Relaxed surfaces of VN4Si2 (P63/mmc)

Miller indices refer to the conventional cell with roughly a = 2.9 Å, c = 19.5 Å. A slab's termination, or an adsorbate's site, needn't be the most stable one. Unless it was free, the lattice is the bulk crystal's, which may come from another functional.

A (0001) slab (8 N, 4 Si and 2 V atoms, net moment 2 μB), relaxed in r2SCAN+rVV10:
14
Lattice="2.867 0 0 -1.4335 2.4829 0 0 0 31.0965" pbc="T T F"
N 0 1.655 7.277
Si 1.434 0.828 7.787
N 1.434 0.828 9.525
V 0 0 10.686
N 1.434 0.828 11.847
Si 1.434 0.828 13.585
N 0 1.655 14.092
N 1.434 0.828 17.004
Si 0 1.655 17.511
N 0 1.655 19.249
V 0 0 20.411
N 0 1.655 21.572
Si 0 1.655 23.31
N 1.434 0.828 23.82
